Relaxed structures: Fm-3m LiBr(100) on P4/nmm Bi2OS2(001)

1 cell of LiBr(100) on 1 of Bi2OS2(001), with [01-1] along [100]; the film is strained by +2.7% and +2.7% in the plane and −1.5% along its normal. The learned potential PET-MAD placed the film on the substrate, for up to three pairs of terminations. DFT then relaxed up to 6 Å on each side of the interface, with the rest of the substrate held and the rest of the film rigid, and the same atoms of each slab alone.

The interface (8 Bi, 7 Br, 7 Li, 4 O and 8 S atoms), relaxed in r2SCAN+rVV10:
34
Lattice="3.9508 0 0 0 3.9508 0 0 0 57.6" pbc="T T F"
S 0.004 1.98 6.93
Bi 1.967 0.002 7.273
S 1.976 0.002 9.758
Bi 0 1.975 11.093
O 0 0 12.348
O 1.975 1.975 12.348
Bi 1.975 0 13.603
S 0 1.975 14.954
Bi 0 1.975 17.458
S 1.975 0 17.819
S 0 1.975 20.797
Bi 1.975 0 21.158
S 1.975 0 23.662
Bi 0 1.975 25.013
O 0 0 26.268
O 1.975 1.975 26.268
Bi 1.975 0 27.523
S 0 1.976 28.875
Bi 0.001 1.965 31.375
S 1.973 3.923 31.843
Li 1.965 3.917 34.542
Br 3.95 1.942 34.647
Li 3.935 1.949 37.29
Br 1.975 3.917 37.274
Br 3.949 1.941 39.948
Li 1.974 3.916 39.948
Li 3.949 1.941 42.629
Br 1.974 3.916 42.629
Br 3.949 1.941 45.309
Li 1.974 3.916 45.309
Br 1.973 3.912 47.949
Li 0.012 1.95 48.03
Li 1.977 3.919 50.488
Br 0.001 1.937 50.706

The strained slab of Fm-3m LiBr(100) alone (7 Br and 7 Li atoms), relaxed in r2SCAN+rVV10:
14
Lattice="3.9508 0 0 0 3.9508 0 0 0 30.24" pbc="T T F"
Br 0.001 1.935 7.043
Li 1.976 3.913 7.261
Li 3.95 1.94 9.719
Br 1.976 3.912 9.8
Br 0 1.939 12.439
Li 1.975 3.915 12.439
Li 0 1.939 15.12
Br 1.975 3.915 15.12
Br 0 1.939 17.8
Li 1.975 3.915 17.8
Br 1.974 3.911 20.44
Li 0.014 1.948 20.521
Li 1.979 3.918 22.979
Br 0.002 1.935 23.197
